Relaxed point defects in Hf3Si2 (P4/mbm)

Each is one defect in a periodic cell, named by the atoms that it adds and removes. Nearby atoms may have rearranged, and its site needn't be the most stable one. Unless it was free, the lattice is the bulk crystal's, which may come from another functional.

Bi in place of one Hf atom (BiHf35Si24), relaxed in r2SCAN:
60
Lattice="7.0014 7.0014 0 -7.0014 7.0014 0 0 0 10.9753" pbc="T T T"
Si 0.916 2.783 0.002
Hf -3.497 3.503 0.001
Hf 3.505 3.504 0.002
Si -0.865 4.398 0.001
Si -4.216 6.092 0.002
Si 2.61 6.135 0.001
Bi -6.997 7.004 0.003
Hf 0.004 7.003 0.001
Si -2.602 7.873 0.001
Si 4.225 7.915 0.002
Si 0.873 9.609 0.001
Si -0.907 11.224 0.002
Hf -1.23 2.328 1.819
Hf 1.211 4.729 1.847
Hf -2.271 5.797 1.847
Hf 4.68 5.77 1.819
Hf -4.672 8.238 1.819
Hf 2.279 8.21 1.847
Hf -1.203 9.279 1.847
Hf 1.238 11.68 1.819
Hf -3.497 3.503 3.647
Hf -3.497 10.504 3.646
Si 0.872 2.62 3.65
Si -0.865 4.361 3.666
Si -4.379 6.136 3.65
Si 2.646 6.135 3.666
Hf -6.997 7.003 3.677
Hf 0.004 7.004 3.672
Si -2.638 7.873 3.666
Si 4.388 7.871 3.65
Si 0.873 9.646 3.666
Si -0.863 11.387 3.65
Hf -1.201 2.278 5.489
Hf 1.22 4.704 5.489
Hf -2.296 5.788 5.489
Hf 4.729 5.799 5.489
Hf -4.721 8.209 5.489
Hf 2.304 8.219 5.489
Hf -1.211 9.304 5.489
Hf 1.209 11.729 5.489
Si 0.872 2.62 7.328
Hf -3.497 3.503 7.332
Si -0.865 4.361 7.312
Si -4.379 6.136 7.328
Si 2.646 6.135 7.312
Hf -6.997 7.004 7.301
Hf 0.004 7.004 7.306
Si -2.638 7.873 7.312
Si 4.387 7.871 7.328
Si 0.873 9.646 7.312
Hf -3.497 10.505 7.332
Si -0.863 11.387 7.328
Hf 1.211 4.728 9.131
Hf -2.271 5.797 9.131
Hf 2.28 8.211 9.131
Hf -1.203 9.279 9.131
Hf -1.229 2.327 9.159
Hf 4.681 5.77 9.159
Hf -4.672 8.238 9.16
Hf 1.238 11.68 9.159

Bi in place of one Si atom (BiHf36Si23), relaxed in r2SCAN:
60
Lattice="7.0014 7.0014 0 -7.0014 7.0014 0 0 0 10.9753" pbc="T T T"
Si 0.872 2.634 0.001
Hf -3.5 3.514 0.001
Si -0.865 4.37 0.001
Si -4.372 6.128 0.002
Bi 2.6 6.099 0.002
Hf -6.986 7.001 0.001
Hf -0.088 7.035 0.002
Si -2.652 7.849 0.002
Si 4.486 7.985 0.002
Si 0.876 9.636 0.001
Hf -3.465 10.412 0.002
Si -0.864 11.376 0.001
Hf -2.287 5.785 1.835
Hf -4.715 8.214 1.835
Hf -1.207 9.293 1.83
Hf 1.211 11.712 1.836
Hf -1.193 2.306 1.87
Hf 1.139 4.638 1.927
Hf 4.801 5.805 1.887
Hf 2.306 8.3 1.887
Si 2.64 6.139 3.649
Si 0.871 2.616 3.695
Hf -3.501 3.51 3.691
Si -0.883 4.369 3.695
Si -4.363 6.137 3.659
Hf -6.99 7 3.691
Hf 0.001 7.004 3.662
Si -2.632 7.869 3.655
Si 4.376 7.875 3.675
Si 0.862 9.644 3.683
Hf -3.496 10.502 3.662
Si -0.856 11.362 3.682
Hf -1.211 2.288 5.49
Hf 1.224 4.723 5.489
Hf -2.297 5.809 5.489
Hf 4.712 5.791 5.489
Hf -4.691 8.203 5.489
Hf 2.292 8.211 5.489
Hf -1.222 9.279 5.489
Hf 1.223 11.724 5.489
Si 0.871 2.616 7.284
Hf -3.501 3.509 7.287
Si -0.883 4.369 7.284
Si -4.363 6.137 7.319
Si 2.64 6.139 7.329
Hf -6.991 7 7.287
Hf 0.002 7.004 7.316
Si -2.631 7.869 7.324
Si 4.376 7.874 7.303
Si 0.862 9.644 7.296
Hf -3.496 10.502 7.316
Si -0.856 11.363 7.296
Hf -1.193 2.306 9.108
Hf 1.14 4.639 9.052
Hf -2.287 5.786 9.143
Hf 4.801 5.806 9.092
Hf -4.714 8.213 9.143
Hf 2.306 8.3 9.091
Hf -1.208 9.293 9.148
Hf 1.212 11.712 9.143
